Relaxed crystal structures

PbBiFeTiO6 (R3), relaxed in r2SCAN+U:
{"group": "R3", "cell": {"a": 5.579, "c": 13.952}, "sites": [["Bi", "3a", 0, 0, 0], ["Pb", "3a", 0, 0, 0.4864], ["Fe", "3a", 0, 0, 0.226], ["Ti", "3a", 0, 0, 0.7176], ["O", "9b", 0.1112, 0.3461, 0.2922], ["O", "9b", 0.6566, 0.8661, 0.7854]]}

Bi3Fe2GaO9 (Cc), relaxed in r2SCAN+U:
{"group": "Cc", "cell": {"a": 24.286, "b": 5.575, "c": 5.636, "beta": 102.53}, "sites": [["Bi", "4a", 0, 0.2526, 0], ["Bi", "4a", 0.1674, 0.749, 0.668], ["Bi", "4a", 0.3346, 0.2471, 0.3287], ["Fe", "4a", 0.0744, 0.2478, 0.5165], ["Fe", "4a", 0.2418, 0.7505, 0.1827], ["Ga", "4a", 0.4073, 0.2527, 0.8465], ["O", "4a", 0.1551, 0.1838, 0.5511], ["O", "4a", 0.056, 0.0151, 0.7457], ["O", "4a", 0.0772, 0.5425, 0.7084], ["O", "4a", 0.3232, 0.6892, 0.2148], ["O", "4a", 0.2232, 0.5195, 0.4158], ["O", "4a", 0.2446, 0.0472, 0.37], ["O", "4a", 0.486, 0.1854, 0.8787], ["O", "4a", 0.3894, 0.0196, 0.073], ["O", "4a", 0.4111, 0.5464, 0.0326]]}

PbBiFeTiO6 (Pc), relaxed in r2SCAN+U:
{"group": "Pc", "cell": {"a": 5.648, "b": 5.636, "c": 7.907, "beta": 89.09}, "sites": [["Bi", "2a", 0, 0.0207, 0], ["Pb", "2a", 0.4814, 0.4932, 0.4792], ["Ti", "2a", 0.4553, 0.0008, 0.2192], ["Fe", "2a", 0.9472, 0.4935, 0.715], ["O", "2a", 0.4014, 0.959, 0.4558], ["O", "2a", 0.6864, 0.7732, 0.177], ["O", "2a", 0.6474, 0.2648, 0.2229], ["O", "2a", 0.9155, 0.4413, 0.9589], ["O", "2a", 0.1845, 0.2454, 0.6754], ["O", "2a", 0.1458, 0.7852, 0.7182]]}

BaBiFeTiO6 (Pmc21), relaxed in r2SCAN+U:
{"group": "Pmc2_1", "cell": {"a": 5.584, "b": 5.674, "c": 8.228}, "sites": [["Ba", "2a", 0, 0.0124, 0], ["Bi", "2b", 0.5, 0.4391, 0.4287], ["Fe", "2b", 0.5, 0.0248, 0.7425], ["Ti", "2a", 0, 0.4925, 0.7324], ["O", "2a", 0, 0.4838, 0.5143], ["O", "2b", 0.5, 0.0492, 0.5069], ["O", "4c", 0.2487, 0.2651, 0.7727], ["O", "4c", 0.2533, 0.2561, 0.2609]]}

Bi3Fe2GaO9 (Cc), relaxed in r2SCAN+U:
{"group": "Cc", "cell": {"a": 18.542, "b": 5.567, "c": 7.928, "beta": 114.41}, "sites": [["Bi", "4a", 0, 0.0023, 0], ["Bi", "4a", 0.1649, 0.4988, 0.6685], ["Bi", "4a", 0.3317, -0.0007, 0.3365], ["Ga", "4a", 0.1461, 0.0005, 0.3693], ["Fe", "4a", 0.3133, 0.5006, 0.038], ["Fe", "4a", 0.48, -0.0011, 0.7038], ["O", "4a", 0.1308, 0.9349, 0.5924], ["O", "4a", 0.2288, 0.7738, 0.3963], ["O", "4a", 0.2066, 0.2935, 0.4384], ["O", "4a", 0.2973, 0.4381, 0.2628], ["O", "4a", 0.3962, 0.2676, 0.0657], ["O", "4a", 0.3752, 0.796, 0.109], ["O", "4a", 0.4653, 0.936, 0.9303], ["O", "4a", 0.5641, 0.7646, 0.7325], ["O", "4a", 0.5429, 0.298, 0.7737]]}

PbBiFeHfO6 (R3), relaxed in r2SCAN+U:
{"group": "R3", "cell": {"a": 5.707, "c": 14.281}, "sites": [["Pb", "3a", 0, 0, 0], ["Bi", "3a", 0, 0, 0.4835], ["Fe", "3a", 0, 0, 0.7713], ["Hf", "3a", 0, 0, 0.2635], ["O", "9b", 0.0185, 0.5565, 0.0371], ["O", "9b", 0.0942, 0.3189, 0.8631]]}
